Relaxed structures from a DFT study of these cases:
- an O vacancy with added H near the interface of Si4O5N2 on Si(001)
- an O vacancy near the interface of Si4O5N2 on Si(001)

They can include metastable forms and reference structures, such as a clean host or a free molecule. Learned potentials proposed many of the starting structures, and made any amorphous part.

A periodic cell (H7N22O53Si154, charge -1), relaxed in r2SCAN:
236
Lattice="11.5491 0 0 0 11.5491 0 -0.5436 -0.5228 28.8671" pbc="T T T"
O 10.911 7.302 0.144
O 3.306 11.325 0.321
O 0.399 11.352 0.296
Si 10.303 11.417 0.491
Si 2.193 3.562 0.646
Si 9.3 3.845 0.561
O 5.145 6.026 0.588
Si 4.573 7.539 0.645
Si 4.95 11.254 0.618
Si 5.19 3.285 0.82
Si 9.471 7.453 0.991
Si 2.274 7.59 1.012
Si 1.849 11.354 1.118
Si 9.565 1.79 1.805
O 5.56 8.075 1.827
Si 5.471 5.237 2.032
Si 1.796 5.527 2.02
Si 9.557 9.581 1.958
Si 5.488 1.459 2.129
Si 1.841 1.83 2.228
Si 9.383 5.52 2.219
Si 5.539 9.665 2.28
Si 1.823 9.425 2.376
Si 7.587 1.721 3.26
Si 11.357 1.858 3.409
Si 7.394 5.603 3.411
Si 11.406 5.558 3.425
Si 7.62 9.653 3.388
Si 3.652 5.56 3.506
Si 11.344 9.456 3.512
Si 3.701 1.724 3.629
Si 3.695 9.567 3.737
Si 7.501 3.65 4.735
Si 7.502 7.608 4.703
Si 7.587 -0.066 4.819
Si 11.361 7.498 4.81
Si 11.369 11.448 4.784
Si 3.704 3.685 4.918
Si 11.382 3.702 4.859
Si 3.704 7.514 4.874
Si 3.648 11.448 5.053
Si 9.414 7.531 6.134
Si 9.484 -0.107 6.194
Si 1.75 3.681 6.24
Si 5.65 3.671 6.222
Si 9.419 3.699 6.166
Si 1.741 7.534 6.188
Si 5.646 7.556 6.187
Si 5.664 11.429 6.229
Si 1.674 -0.114 6.258
Si 9.427 5.631 7.541
Si 1.716 9.474 7.54
Si 9.454 9.476 7.511
Si 1.73 1.781 7.621
Si 5.635 1.768 7.608
Si 9.462 1.79 7.575
Si 1.751 5.628 7.581
Si 5.656 5.628 7.558
Si 5.626 9.481 7.558
Si 3.685 1.756 8.936
Si 3.704 5.635 8.923
Si 11.361 5.634 8.931
Si 3.656 9.495 8.879
Si 7.551 9.486 8.913
Si 11.365 9.483 8.91
Si 7.552 1.756 8.958
Si 11.37 1.78 8.969
Si 7.545 5.634 8.952
Si -0.169 -0.164 10.321
Si 3.665 -0.171 10.296
Si 7.54 -0.171 10.332
Si -0.166 3.701 10.303
Si 3.692 3.685 10.276
Si 7.546 3.689 10.28
Si -0.163 7.586 10.284
Si 3.668 7.597 10.266
Si 7.548 7.583 10.291
Si 5.623 3.69 11.624
Si 9.454 3.666 11.638
Si 9.478 7.608 11.648
Si 5.596 7.653 11.617
Si 1.766 -0.174 11.701
Si 5.577 -0.176 11.669
Si 9.47 -0.165 11.705
Si 1.773 3.673 11.652
Si 1.756 7.559 11.672
Si 9.521 5.631 12.885
Si 5.565 5.69 12.858
Si 5.588 1.757 12.997
Si 1.769 5.596 12.996
Si 1.748 1.761 13.062
Si 9.449 1.768 13.056
Si 1.801 9.461 13.102
Si 5.617 9.507 13.129
Si 9.474 9.484 13.112
Si 7.541 5.787 14.063
Si -0.182 5.506 14.325
Si 3.725 5.669 14.318
Si -0.188 1.731 14.445
Si 7.489 1.725 14.386
Si 3.702 1.815 14.402
Si -0.132 9.397 14.462
Si 3.708 9.428 14.547
Si 7.562 9.607 14.528
Si 7.33 3.86 15.291
Si 7.542 7.546 15.634
Si 3.628 3.785 15.734
Si -0.026 7.385 15.695
Si -0.185 -0.213 15.816
Si 3.752 -0.094 15.774
Si -0.249 3.632 15.848
Si 3.701 7.433 15.901
Si 7.622 -0.026 16.058
Si 9.069 3.861 16.751
Si 5.617 4.443 16.804
Si 9.518 7.098 16.822
H 1.756 1.775 16.859
Si 1.773 0.28 16.951
Si 5.754 6.792 16.957
Si 1.74 4.372 17.055
Si 1.785 6.813 17.175
Si 5.567 -0.058 17.297
N 9.264 5.432 17.417
Si 9.674 -0.063 17.495
O 8.306 2.756 17.783
O 5.298 10.089 18.164
O 6.038 3.934 18.344
N 5.654 1.319 18.424
O 9.442 10.186 18.441
O 6.315 6.964 18.495
N 9.82 7.594 18.491
O 10.189 1.084 18.577
Si 6.898 2.582 18.6
O 1.998 3.728 18.558
Si 9.68 5.95 18.971
Si 1.81 0.102 19.271
Si 2.81 6.995 19.431
O 3.247 8.681 19.448
O 11.045 5.251 19.482
Si 9.391 8.921 19.456
Si 4.32 9.891 19.487
N 3.52 -0.104 19.581
H 1.31 9.429 19.622
Si 4.532 1.286 19.779
N 0.991 1.553 19.914
Si 7.123 7.036 19.89
N 0.964 10.332 19.923
Si 1.916 3.027 20.019
N 7.793 8.634 20.026
Si 10.82 1.374 20.063
O 7.386 2.298 20.11
N 8.447 5.881 20.135
O 1.458 6.766 20.52
N 3.477 2.497 20.551
O 5.343 9.647 20.736
O 7.506 -0.335 20.782
Si 0.417 5.542 20.799
O 10.346 9.111 20.801
O 10.096 2.589 20.875
H 6.12 6.822 20.935
O 1.251 4.135 21.047
Si 6.944 9.714 21.029
O 10.513 0.133 21.06
Si 7.026 1.155 21.226
Si -0.168 10.322 21.181
N 5.347 1.122 21.344
Si 8.987 5.624 21.736
N 10.73 5.835 22.018
H 2.866 0.52 22.087
Si 3.858 1.598 22.055
Si 9.216 2.677 22.257
O 8.565 4.155 22.277
O 7.982 1.625 22.445
O 8.098 6.701 22.565
O 7.228 9.264 22.582
O 0.551 10.399 22.652
Si 7.202 7.814 23.302
O 5.623 7.39 23.373
O 10.153 2.445 23.55
O 3.94 2.046 23.63
H 1.306 4.791 23.698
Si 10.953 6.16 23.695
O 10.79 7.749 24.044
Si 1.007 10.901 24.143
H 7.057 4.408 24.32
N 0.852 5.463 24.302
O 3.217 8.09 24.335
O 2.515 -0.066 24.376
O 9.648 5.546 24.468
O 0.054 0.563 24.625
Si 4.693 7.508 24.688
Si 3.58 1.049 24.901
Si 10.481 1.676 24.924
N 7.821 7.763 24.907
N 0.87 9.491 25.108
N 7.1 4.966 25.163
Si 8.376 6.102 25.304
Si 10.898 8.759 25.313
O 4.915 0.286 25.416
O 4.583 6.031 25.392
O 9.781 9.921 25.414
Si 2.184 8.508 25.535
O 9.207 0.93 25.6
N 5.366 8.627 25.813
O 10.998 2.791 25.966
Si 1.341 5.555 25.952
Si 7.048 8.84 26.024
N 7.268 10.562 26.019
O 3.03 1.961 26.124
Si 5.728 5.152 26.167
O 1.803 7.083 26.215
Si 8.899 11.021 26.23
O 2.47 4.478 26.393
Si 5.929 -0.072 26.647
O 2.946 9.386 26.65
O 10.872 7.92 26.694
N 5.095 3.677 26.791
N 8.858 6.169 26.934
Si 3.399 3.294 27.005
N -0.004 5.263 26.995
Si 4.443 9.11 27.163
O 6.49 1.304 27.303
Si -0.402 3.623 27.334
O 6.287 6.037 27.422
Si 10.45 6.52 27.405
O 7.441 8.39 27.544
O 9.23 11.007 27.825
Si 6.075 2.758 27.925
Si 7.619 6.806 27.941
N 5.093 10.546 27.872
O 0.714 2.841 28.196
O 4.368 7.897 28.215
O 9.88 3.6 28.304
O 7.425 3.452 28.482
H 1.208 7.309 28.525
N 3.186 2.989 28.722

A periodic cell (H7N22O53Si154, net moment 1 μB), relaxed in r2SCAN:
236
Lattice="11.5491 0 0 0 11.5491 0 -0.5436 -0.5228 28.8671" pbc="T T T"
O 10.918 7.291 0.143
O 3.308 11.33 0.324
O 0.402 11.358 0.302
Si 10.307 11.42 0.5
Si 9.305 3.842 0.555
O 5.153 6.033 0.593
Si 4.95 11.256 0.624
Si 2.198 3.569 0.658
Si 4.576 7.544 0.654
Si 5.194 3.289 0.824
Si 9.478 7.45 0.991
Si 2.275 7.601 1.014
Si 1.852 11.361 1.123
Si 9.565 1.794 1.808
O 5.551 8.079 1.847
Si 5.475 5.242 2.036
Si 1.797 5.538 2.022
Si 9.558 9.581 1.958
Si 5.486 1.464 2.135
Si 1.842 1.836 2.237
Si 9.388 5.519 2.216
Si 5.537 9.672 2.29
Si 1.823 9.435 2.385
Si 7.586 1.73 3.263
Si 11.355 1.868 3.412
Si 7.398 5.611 3.409
Si 11.407 5.569 3.425
Si 7.621 9.661 3.391
Si 3.653 5.571 3.506
Si 11.341 9.466 3.518
Si 3.7 1.733 3.636
Si 3.693 9.58 3.748
Si 7.498 3.661 4.735
Si 7.501 7.616 4.702
Si 7.583 -0.054 4.823
Si 11.356 7.507 4.812
Si 11.361 11.461 4.791
Si 3.698 3.698 4.917
Si 11.379 3.714 4.859
Si 3.699 7.523 4.876
Si 3.644 -0.087 5.065
Si 9.408 7.543 6.136
Si 5.662 -0.103 6.238
Si 9.474 -0.089 6.205
Si 1.744 3.697 6.239
Si 5.643 3.689 6.218
Si 9.416 3.715 6.164
Si 1.735 7.546 6.188
Si 5.642 7.566 6.185
Si 1.666 -0.097 6.264
Si 9.419 5.643 7.544
Si 1.705 9.486 7.539
Si 9.443 9.487 7.512
Si 1.72 1.802 7.624
Si 5.628 1.795 7.61
Si 9.451 1.817 7.582
Si 1.742 5.643 7.583
Si 5.646 5.64 7.559
Si 5.617 9.491 7.555
Si 3.676 1.782 8.935
Si 3.693 5.652 8.923
Si 11.352 5.652 8.933
Si 3.645 9.509 8.873
Si 7.538 9.492 8.913
Si 11.354 9.499 8.909
Si 7.538 1.801 8.968
Si 11.36 1.806 8.973
Si 7.533 5.644 8.954
Si 3.654 -0.15 10.281
Si -0.181 -0.144 10.313
Si 7.524 -0.146 10.3
Si -0.179 3.726 10.314
Si 3.68 3.708 10.284
Si 7.528 3.726 10.321
Si -0.179 7.605 10.285
Si 3.652 7.613 10.264
Si 7.526 7.584 10.293
Si 5.572 -0.153 11.638
Si 9.457 7.613 11.644
Si 5.574 7.662 11.62
Si 1.758 -0.152 11.686
Si 9.441 -0.143 11.671
Si 1.762 3.7 11.661
Si 5.588 3.727 11.665
Si 9.453 3.698 11.671
Si 1.74 7.589 11.672
Si 5.5 5.731 12.919
Si 9.516 5.665 12.934
Si 5.58 1.757 12.991
Si 9.43 1.767 13.046
Si 1.743 5.629 13.003
Si 1.742 1.779 13.053
Si 1.795 9.493 13.095
Si 5.62 9.54 13.09
Si 9.425 9.509 13.065
Si 7.508 5.813 14.074
Si -0.201 1.724 14.418
Si 7.474 1.739 14.384
Si 3.696 1.83 14.392
Si -0.163 5.545 14.383
Si 3.632 5.748 14.404
Si -0.187 9.463 14.387
Si 3.735 9.505 14.511
Si 7.54 9.64 14.516
Si 7.296 3.878 15.284
Si 7.492 7.581 15.626
Si 3.641 3.79 15.724
Si -0.115 7.508 15.67
Si -0.193 -0.213 15.808
Si 3.742 -0.061 15.799
Si 11.225 3.609 15.817
Si 3.686 7.595 15.949
Si 7.614 -0.003 16.06
Si 9.022 3.865 16.749
Si 5.608 4.465 16.825
Si 9.451 7.118 16.805
H 1.753 1.778 16.972
Si 1.722 3.303 16.99
Si 5.729 6.831 16.976
Si 1.773 11.2 16.997
Si 1.664 7.464 17.224
Si 5.572 -0.027 17.311
N 9.232 5.445 17.391
Si 9.669 -0.063 17.484
H 1.687 6.007 17.591
O 8.283 2.769 17.793
O 5.356 10.116 18.192
N 5.635 1.348 18.444
O 6.028 3.963 18.366
O 10.204 1.093 18.549
O 6.241 6.978 18.532
N 9.796 7.604 18.46
O 9.475 10.195 18.456
Si 6.883 2.604 18.625
O 1.99 3.664 18.568
Si 9.652 5.963 18.944
Si 1.831 -0.081 19.311
O 11.04 5.302 19.442
Si 9.382 8.915 19.448
Si 1.759 8.362 19.462
O 3.388 8.657 19.505
Si 4.407 9.925 19.524
N 3.543 -0.115 19.604
Si 4.527 1.3 19.81
N 1.033 1.449 19.914
Si 7.105 7.051 19.904
Si 10.855 1.29 20.041
N 7.786 8.648 20.018
N 1.143 9.964 19.976
O 7.39 2.317 20.126
Si 1.914 2.996 20.052
N 8.435 5.896 20.12
O 1.272 7.064 20.436
N 3.47 2.495 20.605
Si 0.406 5.659 20.738
O 7.546 -0.315 20.795
O 10.355 9.011 20.791
O 5.391 9.684 20.787
O 10.608 -0.031 20.93
O 10.148 2.476 20.9
O 1.307 4.272 20.956
H 6.116 6.837 20.96
Si 6.993 9.733 21.06
Si 7.043 1.169 21.242
Si -0.089 10.164 21.166
N 5.363 1.131 21.358
Si 9.001 5.635 21.72
N 10.745 5.872 21.993
H 2.908 0.482 22.108
Si 3.877 1.581 22.095
O 8.625 4.145 22.221
Si 9.252 2.66 22.264
O 7.999 1.633 22.46
O 8.095 6.692 22.552
O 7.292 9.268 22.597
O 0.599 10.346 22.637
Si 7.223 7.813 23.313
O 5.638 7.417 23.368
O 10.175 2.452 23.564
O 3.945 2.037 23.659
H 1.283 4.766 23.699
Si 10.96 6.169 23.686
O 10.793 7.755 24.036
Si 1.024 10.874 24.14
H 7.066 4.385 24.323
N 0.857 5.47 24.289
O 3.228 8.089 24.335
O 2.524 -0.08 24.384
O 9.65 5.543 24.439
O 0.054 0.537 24.577
Si 4.707 7.511 24.689
Si 3.585 1.031 24.93
Si 10.503 1.659 24.928
N 7.835 7.752 24.913
N 0.88 9.476 25.113
N 7.108 4.954 25.157
Si 8.386 6.086 25.304
Si 10.904 8.75 25.321
O 4.925 0.27 25.425
O 4.598 6.027 25.375
O 9.79 9.913 25.424
Si 2.196 8.496 25.542
O 9.226 0.921 25.6
N 5.379 8.622 25.82
Si 1.346 5.544 25.946
O 11.043 2.762 25.968
Si 7.061 8.834 26.03
N 7.279 10.556 26.024
O 3.034 1.94 26.149
Si 5.734 5.144 26.162
O 1.815 7.068 26.213
Si 8.909 11.015 26.239
O 2.473 4.459 26.373
Si 5.941 -0.078 26.659
O 10.883 7.9 26.691
O 2.957 9.374 26.656
N 5.097 3.672 26.789
N 8.868 6.151 26.931
Si 3.402 3.288 27.011
N 0.003 5.246 26.99
Si 4.455 9.105 27.172
O 6.498 1.302 27.307
Si -0.39 3.606 27.335
O 6.295 6.033 27.412
Si 10.459 6.503 27.407
O 7.459 8.38 27.546
O 9.235 11.009 27.832
Si 6.078 2.756 27.928
Si 7.629 6.793 27.939
N 5.101 10.543 27.882
O 0.718 2.835 28.213
O 4.385 7.895 28.224
O 9.876 3.579 28.284
O 7.424 3.457 28.485
H 1.208 7.325 28.528
N 3.189 3 28.729

A periodic cell (H7N22O53Si154, charge +1), relaxed in r2SCAN:
236
Lattice="11.5491 0 0 0 11.5491 0 -0.5436 -0.5228 28.8671" pbc="T T T"
O 10.908 7.294 0.148
O 3.305 11.33 0.321
O 0.4 11.358 0.3
Si 10.305 11.418 0.502
Si 9.297 3.842 0.562
O 5.151 6.031 0.592
Si 4.946 11.257 0.626
Si 2.196 3.564 0.663
Si 4.572 7.542 0.654
Si 5.192 3.288 0.828
Si 9.469 7.451 0.998
Si 2.273 7.597 1.018
Si 1.849 11.359 1.123
Si 9.561 1.792 1.81
O 5.556 8.081 1.837
Si 5.472 5.243 2.038
Si 1.794 5.535 2.027
Si 9.555 9.583 1.961
Si 5.486 1.463 2.137
Si 1.84 1.833 2.239
Si 9.383 5.519 2.222
Si 5.536 9.671 2.288
Si 1.821 9.433 2.384
Si 7.584 1.73 3.265
Si 11.352 1.868 3.413
Si 7.394 5.612 3.414
Si 11.403 5.569 3.429
Si 7.618 9.663 3.392
Si 3.652 5.571 3.509
Si 11.34 9.466 3.518
Si 3.7 1.734 3.636
Si 3.692 9.58 3.744
Si 7.497 3.66 4.737
Si 7.499 7.62 4.704
Si 7.583 -0.054 4.823
Si 11.354 7.51 4.815
Si 11.361 11.461 4.789
Si 3.701 3.697 4.92
Si 11.377 3.713 4.862
Si 3.7 7.526 4.877
Si 3.645 -0.088 5.061
Si 9.406 7.548 6.14
Si 5.662 -0.104 6.234
Si 9.476 -0.089 6.201
Si 1.745 3.697 6.239
Si 5.646 3.687 6.222
Si 9.413 3.715 6.168
Si 1.735 7.549 6.188
Si 5.643 7.572 6.188
Si 1.667 -0.097 6.26
Si 9.417 5.646 7.543
Si 1.708 9.49 7.538
Si 9.443 9.495 7.516
Si 1.724 1.8 7.621
Si 5.632 1.788 7.611
Si 9.453 1.812 7.582
Si 1.745 5.645 7.579
Si 5.65 5.644 7.556
Si 5.62 9.498 7.559
Si 3.68 1.778 8.933
Si 3.698 5.654 8.918
Si 11.354 5.654 8.926
Si 3.648 9.515 8.873
Si 7.54 9.511 8.922
Si 11.357 9.504 8.908
Si 7.542 1.789 8.97
Si 11.364 1.804 8.969
Si 7.534 5.652 8.955
Si -0.176 -0.141 10.316
Si 3.657 -0.149 10.288
Si 7.527 -0.139 10.339
Si -0.175 3.726 10.301
Si 3.686 3.707 10.272
Si 7.529 3.72 10.303
Si -0.174 7.607 10.276
Si 3.66 7.617 10.257
Si 7.534 7.602 10.289
Si 1.768 3.697 11.643
Si 5.596 3.723 11.649
Si 9.451 3.696 11.647
Si 9.467 7.626 11.638
Si 5.582 7.681 11.613
Si 1.76 -0.148 11.692
Si 5.557 -0.139 11.671
Si 9.465 -0.134 11.7
Si 1.747 7.584 11.658
Si 5.54 5.734 12.878
Si 9.508 5.663 12.896
Si 5.555 1.785 13.02
Si 1.76 5.623 12.981
Si 1.739 1.789 13.053
Si 9.444 1.797 13.058
Si 1.802 9.483 13.084
Si 5.613 9.539 13.115
Si 9.454 9.505 13.088
Si 7.524 5.806 14.069
Si -0.175 5.513 14.321
Si 3.685 5.724 14.338
Si 7.478 1.745 14.375
Si -0.184 1.763 14.441
Si 3.657 1.862 14.432
Si -0.144 9.432 14.418
Si 3.708 9.479 14.531
Si 7.554 9.636 14.516
Si 7.312 3.872 15.284
Si 7.523 7.579 15.622
Si -0.083 7.429 15.657
Si -0.224 -0.202 15.781
Si 3.736 -0.066 15.788
Si 3.605 3.853 15.763
Si -0.268 3.655 15.865
Si 3.714 7.518 15.924
Si 7.618 -0.002 16.042
Si 9.043 3.858 16.745
Si 5.619 4.458 16.814
Si 9.48 7.091 16.799
Si 1.725 0.178 16.957
Si 5.765 6.813 16.965
H 1.707 1.673 17.083
Si 1.704 4.393 17.108
Si 1.715 6.95 17.129
Si 5.579 -0.022 17.272
N 9.236 5.434 17.404
Si 9.661 -0.055 17.468
O 8.294 2.761 17.792
O 5.362 10.097 18.13
N 5.645 1.328 18.433
O 6.028 3.947 18.36
O 9.522 10.192 18.445
O 10.218 1.099 18.531
O 6.236 6.972 18.536
N 9.832 7.588 18.455
Si 6.891 2.595 18.615
O 2.002 3.7 18.575
Si 9.662 5.95 18.95
Si 1.853 -0.012 19.268
Si 1.844 8.05 19.342
O 3.394 8.608 19.402
Si 9.386 8.902 19.415
O 11.055 5.281 19.453
Si 4.427 9.889 19.45
N 3.549 -0.152 19.582
Si 4.545 1.277 19.795
N 1.04 1.458 19.923
Si 7.113 7.036 19.898
Si 10.856 1.304 20.021
Si 1.93 2.998 20.036
N 7.8 8.637 19.996
O 7.387 2.3 20.119
N 8.446 5.888 20.123
N 1.288 9.917 20.122
O 1.351 6.94 20.47
N 3.48 2.468 20.575
O 10.393 8.989 20.749
O 5.383 9.638 20.727
O 7.537 -0.336 20.773
Si 0.392 5.579 20.784
H 2.039 9.888 20.823
O 10.618 -0.053 20.866
O 10.148 2.459 20.906
O 1.291 4.206 20.996
H 6.127 6.836 20.959
Si 6.988 9.711 21.036
Si 7.043 1.149 21.232
Si -0.133 10.154 21.213
N 5.361 1.097 21.346
Si 8.988 5.623 21.732
N 10.737 5.851 22.008
H 2.905 0.467 22.087
Si 3.88 1.565 22.082
O 8.609 4.128 22.214
Si 9.242 2.647 22.27
O 8.001 1.605 22.45
O 8.084 6.689 22.545
O 7.272 9.251 22.572
O 0.589 10.352 22.648
Si 7.206 7.804 23.314
O 5.621 7.413 23.364
O 3.939 2.025 23.639
O 10.164 2.45 23.568
Si 10.953 6.16 23.706
H 1.205 4.681 23.753
O 10.798 7.752 24.034
Si 1.015 10.884 24.177
H 7.056 4.377 24.331
N 0.852 5.46 24.295
O 3.217 8.092 24.329
O 2.518 -0.075 24.375
O 9.63 5.541 24.435
O 0.04 0.544 24.579
Si 4.695 7.508 24.692
Si 3.584 1.034 24.929
Si 10.488 1.666 24.943
N 7.825 7.752 24.908
N 0.87 9.476 25.117
N 7.094 4.956 25.158
Si 8.371 6.085 25.312
Si 10.892 8.748 25.326
O 4.921 0.27 25.419
O 4.585 6.025 25.376
O 9.784 9.915 25.413
Si 2.191 8.495 25.545
O 9.214 0.92 25.604
N 5.368 8.622 25.816
O 11.033 2.77 25.972
Si 1.34 5.541 25.959
Si 7.05 8.833 26.031
N 7.271 10.554 26.02
O 3.025 1.948 26.135
Si 5.722 5.143 26.167
O 1.802 7.07 26.207
Si 8.899 11.011 26.243
O 2.467 4.46 26.38
Si 5.935 -0.078 26.66
O 10.871 7.897 26.691
O 2.95 9.38 26.651
N 5.09 3.67 26.79
N 8.86 6.151 26.933
Si 3.397 3.288 27.017
N -0.005 5.247 26.998
Si 4.447 9.106 27.173
O 6.492 1.303 27.302
Si -0.394 3.607 27.348
O 6.285 6.037 27.41
Si 10.449 6.501 27.415
O 7.452 8.38 27.543
O 9.233 10.999 27.831
Si 6.075 2.756 27.931
Si 7.62 6.794 27.945
N 5.095 10.543 27.879
O 0.719 2.833 28.211
O 4.371 7.891 28.217
O 9.874 3.579 28.295
O 7.423 3.458 28.481
H 1.205 7.318 28.531
N 3.187 2.993 28.731

A periodic cell (H7N22O53Si154, charge +1), relaxed in r2SCAN:
236
Lattice="11.5491 0 0 0 11.5491 0 -0.5436 -0.5228 28.8671" pbc="T T T"
O 10.919 7.284 0.141
O 3.309 11.329 0.322
O 0.405 11.358 0.302
Si 9.307 3.836 0.545
Si 10.311 11.416 0.503
O 5.156 6.031 0.593
Si 4.951 11.255 0.623
Si 2.198 3.567 0.667
Si 4.579 7.542 0.654
Si 5.19 3.285 0.827
Si 9.481 7.448 0.992
Si 2.279 7.598 1.017
Si 1.854 11.36 1.124
Si 9.568 1.792 1.808
O 5.558 8.079 1.841
Si 5.477 5.24 2.036
Si 1.802 5.538 2.031
Si 9.562 9.579 1.96
Si 5.487 1.461 2.138
Si 1.845 1.834 2.243
Si 9.396 5.513 2.212
Si 5.54 9.671 2.288
Si 1.826 9.433 2.384
Si 7.588 1.731 3.264
Si 11.356 1.869 3.415
Si 7.404 5.608 3.407
Si 11.409 5.57 3.431
Si 7.624 9.661 3.391
Si 3.66 5.573 3.513
Si 11.345 9.467 3.52
Si 3.704 1.733 3.641
Si 3.696 9.581 3.746
Si 7.5 3.661 4.737
Si 7.504 7.617 4.702
Si 7.586 -0.054 4.823
Si 11.363 -0.087 4.791
Si 11.357 7.511 4.818
Si 3.704 3.699 4.923
Si 11.38 3.715 4.864
Si 3.704 7.527 4.88
Si 3.647 -0.088 5.066
Si 9.408 7.551 6.142
Si 5.664 -0.102 6.237
Si 9.477 -0.086 6.204
Si 1.747 3.7 6.243
Si 5.649 3.689 6.225
Si 9.415 3.717 6.17
Si 1.738 7.551 6.192
Si 5.647 7.573 6.19
Si 1.668 -0.094 6.264
Si 9.418 5.649 7.546
Si 1.707 9.493 7.543
Si 9.442 9.498 7.519
Si 1.723 1.803 7.627
Si 5.631 1.79 7.615
Si 9.452 1.815 7.586
Si 1.745 5.647 7.584
Si 5.65 5.646 7.561
Si 5.621 9.5 7.563
Si 3.678 1.782 8.94
Si 3.697 5.657 8.924
Si 11.353 5.657 8.931
Si 3.647 9.519 8.879
Si 7.54 9.516 8.927
Si 11.355 9.509 8.913
Si 7.541 1.793 8.976
Si 11.362 1.807 8.975
Si 7.535 5.657 8.959
Si -0.179 -0.137 10.324
Si 3.651 -0.145 10.296
Si 7.523 -0.135 10.346
Si -0.178 3.73 10.309
Si 3.682 3.712 10.282
Si 7.527 3.726 10.308
Si -0.176 7.611 10.281
Si 3.657 7.621 10.263
Si 7.532 7.606 10.294
Si 9.464 7.635 11.643
Si 5.58 7.688 11.618
Si 1.753 -0.142 11.704
Si 5.553 -0.131 11.678
Si 9.461 -0.127 11.709
Si 1.762 3.699 11.655
Si 5.595 3.731 11.656
Si 9.447 3.699 11.654
Si 1.743 7.589 11.665
Si 5.525 5.744 12.886
Si 9.502 5.671 12.9
Si 5.551 1.794 13.026
Si 1.755 5.629 12.989
Si 1.733 1.793 13.071
Si 9.44 1.803 13.07
Si 1.795 9.486 13.096
Si 5.602 9.546 13.122
Si 9.452 9.511 13.097
Si 7.515 5.809 14.072
Si -0.186 5.512 14.328
Si 7.472 1.747 14.385
Si 3.658 1.865 14.443
Si 3.674 5.733 14.354
Si -0.152 9.444 14.435
Si -0.194 1.763 14.461
Si 3.7 9.489 14.544
Si 7.548 9.657 14.517
Si 7.292 3.878 15.289
Si 7.46 7.598 15.619
Si -0.072 7.428 15.665
Si -0.2 -0.197 15.811
Si 3.736 -0.058 15.799
Si 3.585 3.858 15.773
Si -0.271 3.664 15.879
Si 3.67 7.529 15.94
Si 7.615 0.003 16.06
Si 9.027 3.852 16.742
Si 9.432 7.057 16.71
Si 5.599 4.457 16.823
Si 1.747 0.212 16.988
H 1.723 1.708 17.043
Si 5.718 6.811 16.976
Si 1.695 4.42 17.134
Si 1.698 6.994 17.218
Si 5.574 -0.029 17.293
N 9.209 5.452 17.411
Si 9.666 -0.061 17.482
O 8.288 2.771 17.8
O 5.375 10.102 18.165
H 10.927 7.796 18.34
N 5.633 1.335 18.435
O 6.028 3.955 18.366
O 9.5 10.166 18.447
O 6.233 6.962 18.536
N 9.924 7.613 18.477
O 10.198 1.077 18.562
Si 6.879 2.592 18.62
O 1.987 3.681 18.574
Si 9.669 5.895 18.956
Si 1.838 -0.108 19.293
O 11.082 5.303 19.439
Si 1.801 8.243 19.44
O 3.406 8.607 19.39
Si 9.361 8.96 19.503
Si 4.413 9.891 19.48
N 3.547 -0.16 19.593
Si 4.526 1.269 19.799
N 1.042 1.425 19.929
Si 7.087 7.017 19.906
N 1.156 9.879 19.896
Si 10.868 1.264 20.048
Si 1.918 2.974 20.037
N 7.783 8.617 19.994
O 7.388 2.295 20.118
N 8.46 5.909 20.112
O 1.304 7.012 20.483
N 3.476 2.468 20.58
O 7.533 -0.347 20.766
Si 0.42 5.614 20.787
O 10.374 8.977 20.796
O 5.378 9.618 20.751
O 10.64 -0.088 20.897
O 10.152 2.436 20.912
O 1.297 4.222 20.98
H 6.112 6.796 20.969
Si 6.972 9.709 21.046
Si -0.034 10.123 21.14
Si 7.038 1.144 21.23
N 5.359 1.093 21.346
Si 9.001 5.624 21.736
N 10.741 5.851 22
H 2.903 0.467 22.093
Si 3.876 1.561 22.086
O 8.609 4.124 22.181
Si 9.242 2.639 22.266
O 7.998 1.599 22.447
O 8.081 6.689 22.527
O 7.287 9.245 22.571
O 0.675 10.313 22.591
Si 7.213 7.8 23.316
O 5.63 7.409 23.361
O 3.947 2.025 23.643
O 10.15 2.466 23.575
Si 10.956 6.154 23.701
H 1.181 4.65 23.753
O 10.798 7.74 24.038
Si 1.039 10.862 24.116
H 7.063 4.359 24.339
N 0.854 5.447 24.285
O 3.227 8.086 24.325
O 2.529 -0.082 24.377
O 9.624 5.532 24.414
O 0.04 0.52 24.498
Si 4.702 7.505 24.69
Si 3.59 1.028 24.927
Si 10.513 1.646 24.921
N 7.832 7.745 24.906
N 0.878 9.472 25.094
N 7.098 4.949 25.158
Si 8.376 6.077 25.308
Si 10.905 8.744 25.322
O 4.931 0.27 25.419
O 4.593 6.023 25.377
O 9.788 9.902 25.42
Si 2.195 8.491 25.532
O 9.244 0.909 25.604
N 5.377 8.62 25.814
Si 1.344 5.533 25.948
O -0.464 2.736 25.957
Si 7.059 8.832 26.029
N 7.28 10.553 26.02
O 3.034 1.939 26.14
Si 5.727 5.14 26.168
O 1.803 7.061 26.191
Si 8.912 11.006 26.244
O 2.47 4.452 26.374
O 2.952 9.367 26.648
Si 5.943 -0.079 26.658
O 10.888 7.891 26.689
N 5.094 3.668 26.792
N 8.869 6.147 26.927
Si 3.4 3.282 27.015
N -0.003 5.232 26.985
Si 4.451 9.103 27.169
O 6.501 1.3 27.305
Si -0.388 3.587 27.329
O 6.295 6.034 27.409
Si 10.46 6.495 27.407
O 7.463 8.377 27.54
O 9.236 10.997 27.834
Si 6.075 2.752 27.933
Si 7.63 6.791 27.94
N 5.098 10.541 27.876
O 0.709 2.832 28.228
O 9.855 3.547 28.243
O 4.382 7.891 28.218
O 7.413 3.461 28.497
H 1.212 7.315 28.528
N 3.185 2.994 28.73
